Relaxed structures from a DFT study of N on Si's site in SiGe (F-43m); an ordered alloy

They can include metastable forms, forms that only their symmetry keeps from distorting, and reference structures, such as a clean host or a free molecule. Many lattices were held, and may come from another functional. Learned potentials proposed many of the starting structures, and made any amorphous part.

A supercell with the defect (32 Ge, 1 N and 31 Si atoms, net moment 1 μB), relaxed in r2SCAN:
64
Lattice="-0.0001 0 -11.0936 11.0935 0 0.0001 0 -11.0935 0" pbc="T T T"
Ge 2.777 -8.323 -11.09
Ge 8.323 -2.777 -11.09
Si 1.395 -9.755 -9.753
Si 1.358 -4.101 -9.766
Si 4.1 -1.359 -9.767
Si 9.755 -1.395 -9.752
Si 6.938 -9.706 -9.706
Si 4.157 -6.926 -9.71
Si 9.706 -6.939 -9.706
Si 6.926 -4.157 -9.71
Ge 2.767 -5.515 -8.351
Ge 5.515 -2.767 -8.352
Ge 2.773 -11.087 -8.314
Ge 0.001 -8.347 -8.343
Ge 5.547 -8.317 -8.32
Ge 8.317 -5.547 -8.32
Ge 11.087 -2.773 -8.313
Ge 8.347 -0.001 -8.343
Si 4.161 -9.706 -6.928
Si 9.709 -9.709 -6.936
Si 1.378 -6.926 -6.941
Si 6.933 -6.933 -6.934
Si 4.157 -4.157 -6.941
Si 9.706 -4.161 -6.928
Si 1.387 -1.387 -6.93
Si 6.927 -1.378 -6.941
Ge 2.771 -8.342 -5.525
Ge 8.32 -8.32 -5.547
Ge 0.001 -5.524 -5.52
Ge 5.547 -5.547 -5.55
Ge 2.777 -2.777 -5.544
Ge 8.343 -2.771 -5.524
Ge 0 0 -5.541
Ge 5.524 -0.001 -5.521
Si 6.931 -9.709 -4.158
Si 4.161 -6.939 -4.161
Si 9.709 -6.931 -4.158
Si 6.939 -4.161 -4.161
Si 1.385 -9.758 -4.109
Si 1.396 -4.115 -4.112
Si 4.115 -1.395 -4.113
Si 9.758 -1.386 -4.109
Ge 0 -8.325 -2.773
Ge 5.524 -8.346 -2.772
Ge 2.773 -5.554 -2.78
Ge 8.347 -5.524 -2.772
Ge 5.554 -2.773 -2.78
Ge 8.326 0 -2.774
Ge 0.157 -2.651 -2.616
Ge 2.651 -0.157 -2.617
Si 4.115 -9.755 -1.378
Si 9.758 -9.758 -1.387
Si 1.387 -6.936 -1.387
Si 6.926 -6.926 -1.395
Si 4.1 -4.1 -1.416
Si 9.755 -4.115 -1.378
N 1.398 -1.398 -1.376
Si 6.936 -1.387 -1.387
Ge 2.613 -2.613 -0.16
Ge 0.157 -0.157 -0.123
Ge 5.553 -11.087 0
Ge 8.342 -8.342 -0.002
Ge 11.087 -5.554 0
Ge 5.515 -5.515 -0.007

A supercell with the defect (32 Ge, 1 N and 31 Si atoms, net moment 1 μB), relaxed in PBEsol:
64
Lattice="-0.0001 0 -11.0936 11.0935 0 0.0001 0 -11.0935 0" pbc="T T T"
Ge 5.548 -11.091 -11.091
Ge 2.776 -8.319 -11.091
Ge 11.091 -5.548 -11.091
Ge 8.319 -2.776 -11.091
Si 1.397 -9.76 -9.761
Si 1.376 -4.107 -9.761
Si 4.106 -1.376 -9.761
Si 9.76 -1.397 -9.761
Si 6.938 -9.708 -9.708
Si 4.159 -6.928 -9.708
Si 9.707 -6.938 -9.708
Si 6.928 -4.159 -9.708
Ge 2.776 -11.091 -8.319
Ge 0.003 -8.347 -8.347
Ge 5.547 -8.319 -8.32
Ge 2.77 -5.52 -8.347
Ge 8.319 -5.547 -8.32
Ge 5.52 -2.771 -8.347
Ge 11.091 -2.776 -8.319
Ge 8.347 -0.003 -8.347
Si 4.159 -9.708 -6.929
Si 9.707 -9.708 -6.939
Si 1.387 -6.933 -6.934
Si 6.933 -6.933 -6.934
Si 4.159 -4.159 -6.939
Si 9.707 -4.159 -6.929
Si 1.387 -1.387 -6.934
Si 6.933 -1.387 -6.934
Ge 11.091 -11.091 -5.548
Ge 2.77 -8.347 -5.52
Ge 8.319 -8.319 -5.548
Ge 0.003 -5.52 -5.521
Ge 5.547 -5.547 -5.548
Ge 2.776 -2.776 -5.548
Ge 8.347 -2.771 -5.52
Ge 5.52 -0.003 -5.52
Si 6.928 -9.708 -4.16
Si 4.159 -6.939 -4.16
Si 9.707 -6.928 -4.16
Si 6.938 -4.159 -4.159
Si 1.376 -9.76 -4.107
Si 1.397 -4.106 -4.107
Si 4.106 -1.397 -4.107
Si 9.76 -1.376 -4.107
Ge 8.319 -11.091 -2.776
Ge 5.52 -8.347 -2.771
Ge 11.091 -8.319 -2.776
Ge 2.776 -5.548 -2.776
Ge 8.347 -5.52 -2.771
Ge 5.548 -2.776 -2.776
Ge 0.157 -2.616 -2.616
Ge 2.616 -0.157 -2.616
Si 4.106 -9.76 -1.377
Si 9.76 -9.76 -1.397
Si 1.387 -6.933 -1.387
Si 6.933 -6.933 -1.387
Si 4.106 -4.107 -1.397
Si 9.76 -4.107 -1.377
N 1.387 -1.387 -1.387
Si 6.933 -1.387 -1.387
Ge 2.616 -2.616 -0.158
Ge 0.157 -0.157 -0.158
Ge 8.347 -8.347 -0.003
Ge 5.52 -5.52 -0.003

A supercell with the defect (32 Ge, 1 N and 31 Si atoms, net moment 1 μB), relaxed in RPBE:
64
Lattice="-0.0001 0 -11.0936 11.0935 0 0.0001 0 -11.0935 0" pbc="T T T"
Ge 5.548 -11.091 -11.091
Ge 2.776 -8.319 -11.091
Ge 11.091 -5.548 -11.091
Ge 8.319 -2.776 -11.091
Si 1.395 -9.758 -9.758
Si 1.378 -4.109 -9.758
Si 4.109 -1.378 -9.758
Si 9.758 -1.396 -9.758
Si 6.938 -9.707 -9.708
Si 4.159 -6.928 -9.708
Si 9.707 -6.938 -9.708
Si 6.928 -4.159 -9.708
Ge 2.776 -11.091 -8.319
Ge 0.003 -8.345 -8.346
Ge 5.547 -8.319 -8.32
Ge 2.77 -5.521 -8.346
Ge 8.319 -5.547 -8.32
Ge 5.521 -2.77 -8.346
Ge 11.091 -2.776 -8.319
Ge 8.345 -0.004 -8.346
Si 4.159 -9.707 -6.929
Si 9.707 -9.708 -6.939
Si 1.387 -6.933 -6.934
Si 6.933 -6.933 -6.934
Si 4.159 -4.159 -6.939
Si 9.707 -4.159 -6.929
Si 1.387 -1.387 -6.934
Si 6.933 -1.387 -6.934
Ge 11.091 -11.091 -5.548
Ge 2.77 -8.345 -5.522
Ge 8.319 -8.319 -5.548
Ge 0.003 -5.521 -5.522
Ge 5.547 -5.547 -5.548
Ge 2.776 -2.776 -5.548
Ge 8.345 -2.77 -5.522
Ge 5.521 -0.004 -5.522
Si 6.928 -9.708 -4.16
Si 4.159 -6.938 -4.16
Si 9.707 -6.929 -4.16
Si 6.938 -4.159 -4.16
Si 1.378 -9.758 -4.109
Si 1.395 -4.109 -4.109
Si 4.109 -1.396 -4.109
Si 9.758 -1.378 -4.109
Ge 8.319 -11.091 -2.776
Ge 5.521 -8.345 -2.77
Ge 11.091 -8.319 -2.776
Ge 2.776 -5.548 -2.776
Ge 8.345 -5.521 -2.77
Ge 5.548 -2.776 -2.776
Ge 0.148 -2.625 -2.626
Ge 2.625 -0.148 -2.626
Si 4.109 -9.758 -1.378
Si 9.758 -9.758 -1.396
Si 1.387 -6.933 -1.387
Si 6.933 -6.933 -1.387
Si 4.109 -4.109 -1.396
Si 9.758 -4.109 -1.378
N 1.386 -1.387 -1.387
Si 6.933 -1.387 -1.387
Ge 2.625 -2.625 -0.148
Ge 0.148 -0.148 -0.148
Ge 8.345 -8.345 -0.004
Ge 5.521 -5.521 -0.004
